Relaxed surfaces of CsOs8Si6As2 (P4/mmm)

Miller indices refer to the conventional cell with roughly a = 4.2 Å, c = 16.2 Å. A slab's termination, or an adsorbate's site, needn't be the most stable one. Unless it was free, the lattice is the bulk crystal's, which may come from another functional.

A (001) slab (4 As, 2 Cs, 16 Os and 12 Si atoms), relaxed in r2SCAN:
34
Lattice="5.832 0 0 0 5.832 0 0 0 32.6946" pbc="T T F"
Cs 2.916 0 8.514
As 0 0 10.452
As 2.916 2.916 10.452
Os 1.456 1.46 12.008
Os 4.376 1.46 12.008
Os 1.456 4.372 12.008
Os 4.376 4.372 12.008
Si 2.916 0 13.247
Si 0 2.916 13.256
Si 0 0 13.414
Si 2.916 2.916 13.414
Os 1.459 1.457 14.897
Os 4.373 1.457 14.897
Os 1.459 4.375 14.897
Os 4.373 4.375 14.897
Si 0 0 16.347
Si 2.916 0 16.349
Si 0 2.916 16.346
Si 2.916 2.916 16.347
Os 1.457 1.459 17.798
Os 4.375 1.459 17.798
Os 1.457 4.373 17.798
Os 4.375 4.373 17.798
Si 0 0 19.281
Si 2.916 2.916 19.281
Si 2.916 0 19.439
Si 0 2.916 19.447
Os 1.46 1.456 20.686
Os 4.372 1.456 20.686
Os 1.46 4.376 20.686
Os 4.372 4.376 20.686
As 0 0 22.243
As 2.916 2.916 22.243
Cs 0 2.916 24.18

A (101) slab (6 As, 3 Cs, 24 Os and 18 Si atoms), relaxed in r2SCAN with the first 21 atoms held:
51
Lattice="4.1238 0 0 0 16.8277 0 0 0 28.8799" pbc="T T F"
Os 0 10.093 12.188
Os 2.062 2.188 12.317
Si 2.062 11.31 12.496
As 0 3.679 12.694
Os 0 12.894 12.896
Si 2.062 14.301 13.252
Os 0 15.708 13.608
As 0 8.095 13.81
Si 2.062 0.464 14.008
Os 2.062 9.587 14.187
Os 0 1.682 14.316
Si 0 10.962 14.535
Os 2.062 12.389 14.895
Cs 2.062 5.382 15.251
Si 0 13.796 15.251
Os 2.062 15.203 15.607
Si 0 16.63 15.967
Os 0 9.082 16.186
Os 2.062 1.177 16.315
Si 2.062 10.3 16.494
As 0 2.669 16.692
Os 0 11.269 8.372
Si 2.062 12.502 8.45
Os 0 13.938 8.968
Si 2.062 15.35 9.197
Os 0 16.7 9.673
As 0 9.2 9.759
Si 2.062 1.399 9.928
Os 2.062 10.656 10.182
Os 0 2.539 10.466
Si 0 12.047 10.582
Os 2.062 13.434 10.939
Cs 2.062 6.461 11.027
Si 0 14.83 11.234
Os 2.062 16.203 11.647
Si 0 0.753 11.983
Os 0 11.887 16.848
Si 2.062 13.26 17.244
Os 0 14.684 17.564
Si 2.062 16.221 17.945
As 0 7.264 18.022
Os 2.062 8.669 18.177
Os 0 0.641 18.301
Si 0 9.987 18.689
Os 2.062 11.364 18.803
Si 0 12.708 19.304
Cs 2.062 4.092 19.439
Os 2.062 14.118 19.512
Si 0 15.365 20.074
Os 2.062 16.769 20.217
As 0 1.186 20.789

A (100) slab (6 As, 3 Cs, 24 Os and 18 Si atoms), relaxed in r2SCAN with the first 17 atoms held:
51
Lattice="4.1238 0 0 0 16.3146 0 0 0 26.6895" pbc="T T F"
Si 0 0 12.314
Os 2.062 1.451 12.314
Si 0 2.923 12.314
Os 2.062 4.341 12.314
As 0 5.88 12.314
As 0 10.435 12.314
Os 2.062 11.974 12.314
Si 0 13.392 12.314
Os 2.062 14.863 12.314
Si 2.062 0 14.376
Os 0 1.451 14.376
Si 2.062 3.085 14.376
Os 0 4.341 14.376
Cs 2.062 8.157 14.376
Os 0 11.974 14.376
Si 2.062 13.23 14.376
Os 0 14.863 14.376
Si 0 2.736 8.016
As 0 5.45 7.967
As 0 10.864 7.967
Si 0 13.578 8.016
Si 0 0 8.104
Os 2.062 4.14 8.231
Os 2.062 12.175 8.231
Os 2.062 1.41 8.263
Os 2.062 14.905 8.263
Cs 2.062 8.157 9.832
Si 2.062 0 10.253
Os 0 1.448 10.288
Si 2.062 3.036 10.294
Os 0 4.339 10.264
Os 0 11.976 10.264
Si 2.062 13.279 10.294
Os 0 14.866 10.288
Os 2.062 1.431 16.4
Si 0 2.853 16.416
Si 0 13.461 16.416
Os 2.062 14.884 16.4
Si 0 0 16.466
Os 2.062 4.319 16.451
As 0 5.863 16.469
As 0 10.452 16.469
Os 2.062 11.995 16.451
Os 0 4.203 18.338
Os 0 12.111 18.338
Os 0 1.425 18.438
Os 0 14.89 18.438
Si 2.062 0 18.568
Si 2.062 2.966 18.574
Cs 2.062 8.157 18.605
Si 2.062 13.349 18.574

A (113) slab (8 As, 4 Cs, 32 Os and 24 Si atoms), relaxed in r2SCAN with the first 26 atoms held:
68
Lattice="5.832 0 0 2.916 18.512 0 0 0 26.6594" pbc="T T F"
Os 1.458 3.137 11.526
Os 4.374 3.137 11.526
Si 5.832 13.037 11.872
Si 2.916 13.18 11.948
Cs 2.916 7.189 12.045
Si 2.916 1.198 12.141
Si 5.832 1.341 12.218
Os 4.374 11.241 12.563
Os 7.29 11.241 12.563
Os 4.374 17.724 12.731
Os 7.29 17.724 12.731
As 5.832 9.196 13.121
Si 2.916 15.756 13.33
Si 5.832 15.756 13.33
As 2.916 3.804 13.538
Os 4.374 13.788 13.929
Os 7.29 13.788 13.929
Os 1.458 1.759 14.096
Os 4.374 1.759 14.096
Si 2.916 11.659 14.442
Si 5.832 11.802 14.518
Cs 5.832 5.811 14.615
Si 2.916 18.332 14.711
Si 5.832 18.475 14.788
Os 4.374 9.863 15.133
Os 7.29 9.863 15.133
As 2.916 6.045 8.353
Si 2.916 18.168 8.387
Cs 5.832 8.652 8.926
Si 5.832 14.337 8.858
Os 4.435 16.39 8.924
Os 7.228 16.39 8.924
Os 1.299 4.456 9.081
Os 4.533 4.456 9.081
Si 2.916 14.523 9.329
Si 5.832 2.415 9.531
Si 2.916 2.677 9.645
Os 4.393 12.723 10.003
Os 7.27 12.723 10.003
Os 1.465 0.596 10.17
Os 4.367 0.596 10.17
As 2.916 10.705 10.452
Si 5.832 17.104 10.727
Si 2.916 17.101 10.766
As 5.832 5.203 11.014
Os 4.36 15.158 11.451
Os 7.304 15.158 11.451
Os 4.375 16.371 15.245
Os 7.289 16.371 15.245
As 2.916 7.821 15.607
Si 2.916 14.327 15.9
Si 5.832 14.434 15.907
As 5.832 2.325 16.214
Os 4.39 12.383 16.508
Os 7.274 12.383 16.508
Os 1.533 0.357 16.65
Os 4.299 0.357 16.65
Si 5.832 10.274 16.977
Si 2.916 10.599 17.188
Si 2.916 17.128 17.309
Si 5.832 16.89 17.414
Os 1.63 8.538 17.581
Os 4.202 8.538 17.581
Os 4.29 15.052 17.735
Os 7.374 15.052 17.735
Cs 2.916 4.43 17.792
Si 5.832 13.293 18.287
As 5.832 6.998 18.384

A (102) slab (6 As, 3 Cs, 24 Os and 18 Si atoms), relaxed in r2SCAN with the first 26 atoms held:
51
Lattice="4.1238 0 0 0 18.2809 0 0 0 30.1919" pbc="T T F"
Os 2.062 8.825 12.564
Cs 2.062 4.489 12.683
Si 2.062 13.63 12.683
Os 2.062 0.153 12.801
Si 0 10.091 13.204
Os 0 14.925 13.338
As 0 1.526 13.495
Os 2.062 11.404 13.868
Si 2.062 16.383 14.075
Os 0 7.895 14.405
Si 0 12.699 14.523
Os 0 17.504 14.641
Si 2.062 9.016 14.971
Os 2.062 13.995 15.178
As 0 5.591 15.551
Os 0 10.474 15.708
Si 0 15.308 15.842
Os 2.062 6.965 16.245
Cs 2.062 2.629 16.363
Si 2.062 11.769 16.363
Os 2.062 16.573 16.482
Si 0 8.23 16.884
Os 0 13.064 17.018
As 0 17.947 17.176
Os 2.062 9.544 17.548
Si 2.062 14.522 17.755
As 0 10.025 8.234
Cs 2.062 7.209 8.816
Os 2.062 11.119 9.081
Si 0 12.482 9.442
Os 2.062 13.515 10.289
Os 0 9.763 10.717
Si 0 14.79 10.802
Si 2.062 10.887 11.383
Os 2.062 15.944 11.608
As 0 7.473 11.796
Os 0 12.333 12.024
Si 0 17.258 12.041
Os 0 6.183 17.986
Si 0 10.784 18.213
Os 0 15.634 18.322
Si 2.062 7.184 18.753
Os 2.062 12.107 18.814
Os 0 8.61 19.342
Si 0 13.36 19.458
Si 2.062 9.833 20.096
Os 2.062 14.649 20.156
Os 0 11.158 20.615
As 0 15.929 20.863
Si 2.062 12.454 21.431
Os 0 13.633 21.786

A (201) slab (10 As, 5 Cs, 40 Os and 30 Si atoms), relaxed in r2SCAN with the first 32 atoms held:
85
Lattice="4.1238 0 0 0 32.8888 0 0 0 26.3226" pbc="T T F"
Si 0 2.383 11.339
Si 2.062 18.988 11.36
Os 2.062 3.79 11.517
Os 0 20.234 11.517
As 0 5.316 11.71
Cs 2.062 24.02 11.996
As 0 9.835 12.281
Os 2.062 11.362 12.474
Os 0 27.806 12.474
Si 2.062 29.053 12.632
Si 0 12.769 12.652
Os 2.062 14.229 12.837
Os 0 30.673 12.837
Si 0 15.669 13.019
Si 2.062 32.113 13.019
Os 0 0.664 13.2
Os 2.062 17.109 13.2
Si 2.062 2.285 13.405
Si 0 18.569 13.385
Os 0 3.531 13.563
Os 2.062 19.976 13.563
As 0 21.502 13.756
Cs 2.062 7.317 14.041
As 0 26.021 14.327
Os 0 11.103 14.52
Os 2.062 27.548 14.52
Si 2.062 12.35 14.677
Si 0 28.955 14.698
Os 0 13.97 14.882
Os 2.062 30.415 14.882
Si 2.062 15.41 15.064
Si 0 31.855 15.064
As 0 10.837 8.041
Os 2.062 12.125 8.437
Si 0 13.542 8.403
Os 0 28.502 8.546
Si 2.062 29.732 8.49
Os 2.062 14.83 8.813
Si 0 16.239 8.847
Os 0 31.24 8.811
Si 2.062 32.677 8.877
Si 0 18.979 9.131
Os 0 1.195 9.168
Si 2.062 2.744 9.241
Os 2.062 17.628 9.179
As 0 21.684 9.418
Os 2.062 20.362 9.473
Os 0 3.954 9.614
Cs 2.062 8.023 9.647
As 0 26.626 10.188
Os 0 11.609 10.44
Os 2.062 28.107 10.427
Si 2.062 12.909 10.634
Si 0 29.559 10.638
Os 0 14.486 10.82
Os 2.062 30.967 10.826
Si 0 32.411 10.94
Si 2.062 15.947 10.966
Os 2.062 0.924 11.195
Os 0 17.367 11.192
Os 2.062 0.382 15.208
Os 0 16.866 15.235
Si 0 1.792 15.403
Si 2.062 18.433 15.394
Os 2.062 3.25 15.612
Os 0 19.748 15.594
As 0 4.776 15.816
Cs 2.062 23.297 16.384
Os 0 27.399 16.43
As 0 9.49 16.531
Os 2.062 10.921 16.549
Si 2.062 28.605 16.795
Si 0 12.278 16.886
Os 2.062 13.66 16.861
Os 0 30.165 16.875
Os 0 0.111 17.221
Si 0 15.041 17.198
Os 2.062 16.447 17.245
Si 2.062 31.573 17.165
Si 2.062 1.641 17.543
Os 0 2.897 17.476
Os 2.062 19.15 17.601
Si 0 17.712 17.677
As 0 20.436 17.993
Cs 2.062 6.761 18.116

A (201) slab (10 As, 5 Cs, 40 Os and 30 Si atoms), relaxed in r2SCAN with the first 35 atoms held:
85
Lattice="4.1238 0 0 0 32.8888 0 0 0 27.8897" pbc="T T F"
Cs 2.062 7.317 11.803
As 0 26.021 12.088
Os 0 11.103 12.281
Os 2.062 27.548 12.281
Si 2.062 12.35 12.439
Si 0 28.955 12.459
Os 0 13.97 12.644
Os 2.062 30.415 12.644
Si 2.062 15.41 12.826
Si 0 31.855 12.826
Os 2.062 0.406 13.008
Os 0 16.85 13.008
Si 0 1.866 13.192
Si 2.062 18.471 13.212
Os 2.062 3.273 13.37
Os 0 19.717 13.37
As 0 4.799 13.563
Cs 2.062 23.503 13.848
As 0 9.318 14.134
Os 2.062 10.845 14.327
Os 0 27.289 14.327
Si 0 12.252 14.505
Si 2.062 28.535 14.484
Os 2.062 13.712 14.689
Os 0 30.156 14.689
Si 0 15.152 14.871
Si 2.062 31.596 14.871
Os 0 0.147 15.053
Os 2.062 16.592 15.053
Si 0 18.052 15.238
Si 2.062 1.768 15.258
Os 0 3.014 15.416
Os 2.062 19.458 15.416
As 0 20.985 15.608
Cs 2.062 6.8 15.894
Si 2.062 13.02 8.286
Os 0 11.78 8.361
Os 0 14.511 8.619
Si 2.062 15.945 8.671
Os 0 17.34 8.976
Si 2.062 18.887 9.036
Os 0 20.086 9.426
Cs 2.062 24.029 9.641
As 0 9.9 10
Os 2.062 11.402 10.226
Os 0 27.893 10.395
Si 2.062 29.156 10.353
Si 0 12.838 10.452
Os 2.062 14.254 10.636
Os 0 30.705 10.661
Si 2.062 32.132 10.697
Si 0 15.68 10.756
Os 0 0.634 11.015
Os 2.062 17.091 10.998
Si 2.062 2.204 11.097
Si 0 18.504 11.161
Os 2.062 19.962 11.309
Os 0 3.41 11.458
As 0 21.494 11.491
Os 0 10.576 16.354
As 0 25.71 16.361
Os 2.062 27.115 16.355
Si 2.062 11.884 16.49
Os 2.062 29.867 16.646
Os 0 13.442 16.705
Si 0 28.478 16.694
Si 2.062 14.889 16.918
Si 0 31.27 17.007
Os 2.062 32.714 17.024
Os 0 16.313 17.053
Si 2.062 17.9 17.26
Si 0 1.13 17.431
Os 2.062 2.561 17.434
Os 0 19.167 17.453
As 0 3.839 17.812
Cs 2.062 22.77 18.151
Os 2.062 10.553 18.406
As 0 9.237 18.498
Os 2.062 13.265 18.728
Si 0 11.93 18.823
Si 0 14.653 19.049
Os 2.062 16.071 19.061
Os 2.062 18.785 19.436
Si 0 17.384 19.457
As 0 20.101 19.84

A (203) slab (12 As, 6 Cs, 48 Os and 36 Si atoms), relaxed in r2SCAN with the first 60 atoms held:
102
Lattice="4.1238 0 0 0 34.8958 0 0 0 31.5714" pbc="T T F"
Os 2.062 9.734 12.591
Os 0 27.182 12.591
Os 0 15.881 12.717
Os 2.062 33.329 12.717
Si 2.062 28.356 13.037
Si 0 11.06 13.094
Cs 2.062 5.434 13.166
Si 0 34.705 13.239
Si 2.062 17.408 13.296
Os 2.062 12.436 13.616
Os 0 29.884 13.616
Os 2.062 1.135 13.742
Os 0 18.583 13.742
As 0 25.012 13.974
Si 0 13.793 14.13
Si 2.062 31.241 14.13
As 0 2.574 14.287
Os 0 9.003 14.519
Os 2.062 26.451 14.519
Os 2.062 15.15 14.645
Os 0 32.598 14.645
Si 2.062 10.177 14.965
Si 0 27.777 15.022
Cs 2.062 22.151 15.094
Si 0 16.526 15.167
Si 2.062 34.125 15.224
Os 0 11.705 15.544
Os 2.062 29.153 15.544
Os 0 0.404 15.669
Os 2.062 17.852 15.669
As 0 6.833 15.902
Si 2.062 13.062 16.058
Si 0 30.51 16.058
As 0 19.291 16.215
Os 2.062 8.272 16.447
Os 0 25.72 16.447
Os 0 14.419 16.573
Os 2.062 31.867 16.573
Si 2.062 26.894 16.893
Cs 2.062 3.972 17.022
Si 0 9.598 16.95
Si 0 33.243 17.095
Si 2.062 15.946 17.152
Os 2.062 10.974 17.472
Os 0 28.422 17.472
Os 0 17.121 17.597
Os 2.062 34.569 17.597
As 0 23.55 17.83
Si 0 12.331 17.986
Si 2.062 29.779 17.986
As 0 1.112 18.143
Os 0 7.541 18.375
Os 2.062 24.989 18.375
Os 2.062 13.688 18.501
Os 0 31.136 18.501
Si 2.062 8.715 18.821
Si 0 26.315 18.878
Si 0 15.064 19.023
Cs 2.062 20.689 18.95
Si 2.062 32.663 19.08
As 0 10.317 8.104
Os 2.062 11.493 8.854
Cs 2.062 7.623 9.078
Si 0 12.84 9.149
Os 2.062 14.011 9.858
As 0 26.966 10.077
Si 0 15.368 10.217
Os 0 10.533 10.661
Os 2.062 28.154 10.739
Os 2.062 16.65 10.872
Si 0 29.569 11.044
Cs 2.062 23.915 11.085
Si 2.062 11.699 11.183
Si 0 17.998 11.155
Os 0 13.187 11.732
Os 2.062 19.241 11.821
Os 2.062 30.707 11.752
As 0 8.313 11.988
Si 0 32.075 12.099
Si 2.062 14.566 12.209
As 0 20.62 12.151
Os 0 10.225 19.326
Os 2.062 27.697 19.357
Os 2.062 16.378 19.536
Os 0 33.83 19.529
Si 2.062 11.55 19.946
Si 0 28.998 19.923
As 0 17.767 20.127
Os 0 24.395 20.19
Os 0 12.929 20.357
Os 2.062 30.369 20.387
Si 2.062 25.474 20.844
Si 0 31.686 20.895
Si 2.062 14.328 21.041
Os 0 15.534 21.285
Os 0 26.958 21.263
Os 2.062 33.037 21.456
Si 2.062 28.242 21.889
As 0 34.384 22.026
Os 0 29.615 22.275
Si 2.062 30.986 22.951
Os 0 32.197 23.183

A (203) slab (12 As, 6 Cs, 48 Os and 36 Si atoms), relaxed in r2SCAN with the first 60 atoms held:
102
Lattice="4.1238 0 0 0 34.8958 0 0 0 31.5714" pbc="T T F"
Si 2.062 10.177 12.491
Si 0 27.777 12.549
Cs 2.062 22.151 12.621
Si 0 16.526 12.693
Si 2.062 34.125 12.751
Os 0 11.705 13.07
Os 2.062 29.153 13.07
Os 0 0.404 13.196
Os 2.062 17.852 13.196
As 0 6.833 13.428
Si 2.062 13.062 13.585
Si 0 30.51 13.585
As 0 19.291 13.742
Os 2.062 8.272 13.974
Os 0 25.72 13.974
Os 0 14.419 14.1
Os 2.062 31.867 14.1
Si 2.062 26.894 14.419
Cs 2.062 3.972 14.549
Si 0 9.598 14.477
Si 0 33.243 14.621
Si 2.062 15.946 14.679
Os 2.062 10.974 14.998
Os 0 28.422 14.998
Os 0 17.121 15.124
Os 2.062 34.569 15.124
As 0 23.55 15.356
Si 0 12.331 15.513
Si 2.062 29.779 15.513
As 0 1.112 15.669
Os 0 7.541 15.902
Os 2.062 24.989 15.902
Os 2.062 13.688 16.027
Os 0 31.136 16.027
Si 2.062 8.715 16.347
Si 0 26.315 16.405
Si 0 15.064 16.549
Cs 2.062 20.689 16.477
Si 2.062 32.663 16.607
Os 0 10.243 16.926
Os 2.062 27.691 16.926
Os 2.062 16.39 17.052
Os 0 33.838 17.052
As 0 5.371 17.284
Si 2.062 11.6 17.441
Si 0 29.048 17.441
As 0 17.829 17.597
Os 2.062 6.81 17.83
Os 0 24.258 17.83
Os 0 12.957 17.955
Os 2.062 30.405 17.955
Si 0 8.136 18.333
Si 2.062 25.432 18.275
Cs 2.062 2.51 18.405
Si 2.062 14.484 18.535
Si 0 31.781 18.477
Os 2.062 9.512 18.854
Os 0 26.96 18.854
Os 0 15.659 18.98
Os 2.062 33.107 18.98
Os 0 10.651 8.382
Si 2.062 11.864 8.604
Os 0 13.225 9.298
As 0 8.425 9.503
Si 2.062 14.593 9.69
Os 2.062 9.82 10.101
Os 0 15.884 10.31
Os 0 27.312 10.286
Si 2.062 28.517 10.528
Cs 2.062 5.836 10.608
Si 0 11.148 10.674
Si 2.062 17.371 10.731
Os 2.062 12.48 11.189
Os 0 29.913 11.216
Os 0 18.451 11.383
As 0 25.079 11.443
Si 2.062 31.294 11.623
Si 0 13.842 11.651
Os 0 9.022 12.029
Os 2.062 26.462 12.035
Os 2.062 15.147 12.213
Os 0 32.614 12.24
As 0 22.179 19.383
Si 2.062 28.27 19.365
Si 0 10.768 19.471
As 0 34.496 19.567
Os 2.062 23.555 19.716
Os 2.062 12.135 19.818
Os 0 29.683 19.893
Si 0 24.78 20.393
Si 2.062 31.18 20.361
Si 0 13.269 20.529
Cs 2.062 18.927 20.49
Os 2.062 26.128 20.681
Os 2.062 14.684 20.833
Os 0 32.386 20.913
Si 0 27.356 21.361
As 0 15.872 21.493
Os 2.062 28.712 21.729
Si 0 29.766 22.467
Os 2.062 31.226 22.67
As 0 32.264 23.402

A (113) slab (8 As, 4 Cs, 32 Os and 24 Si atoms), relaxed in r2SCAN with the first 28 atoms held:
68
Lattice="5.832 0 0 2.916 18.512 0 0 0 26.4507" pbc="T T F"
Os 4.374 13.788 11.359
Os 7.29 13.788 11.359
Os 1.458 1.759 11.526
Os 4.374 1.759 11.526
Si 2.916 11.659 11.872
Si 5.832 11.802 11.948
Cs 5.832 5.811 12.045
Si 2.916 18.332 12.141
Si 5.832 18.475 12.218
Os 4.374 9.863 12.563
Os 7.29 9.863 12.563
Os 4.374 16.346 12.731
Os 7.29 16.346 12.731
As 2.916 7.818 13.121
Si 2.916 14.378 13.33
Si 5.832 14.378 13.33
As 5.832 2.426 13.538
Os 4.374 12.41 13.929
Os 7.29 12.41 13.929
Os 1.458 0.381 14.096
Os 4.374 0.381 14.096
Si 5.832 10.281 14.442
Si 2.916 10.424 14.518
Cs 2.916 4.433 14.615
Si 5.832 16.954 14.711
Si 2.916 17.097 14.788
Os 1.458 8.485 15.133
Os 4.374 8.485 15.133
Si 5.832 16.905 8.22
As 5.832 4.722 8.318
Si 2.916 16.886 8.272
Cs 2.916 7.256 8.871
Os 4.38 15.07 8.866
Os 7.284 15.07 8.866
Os 1.628 3.16 9.086
Os 4.203 3.16 9.086
Si 2.916 13.121 9.175
Si 5.832 13.044 9.314
Si 2.916 1.123 9.529
Si 5.832 1.415 9.669
Os 4.333 11.268 10.015
Os 7.331 11.268 10.015
Os 4.364 17.778 10.057
Os 7.3 17.778 10.057
As 5.832 9.276 10.459
Si 2.916 15.71 10.733
Si 5.832 15.76 10.733
As 2.916 3.82 11.077
Os 4.372 14.974 15.238
Os 7.292 14.974 15.238
As 5.832 6.451 15.654
Si 2.916 13.038 15.941
Si 5.832 12.977 15.875
As 2.916 0.898 16.217
Os 4.349 11.055 16.442
Os 7.315 11.055 16.442
Os 4.324 17.419 16.662
Os 7.34 17.419 16.662
Si 2.916 9.003 17.003
Si 5.832 9.306 17.189
Si 5.832 15.637 17.329
Si 2.916 15.501 17.464
Os 1.294 7.237 17.591
Os 4.538 7.237 17.591
Cs 5.832 3.046 17.71
Os 4.435 13.637 17.702
Os 7.229 13.637 17.702
As 2.916 5.648 18.306
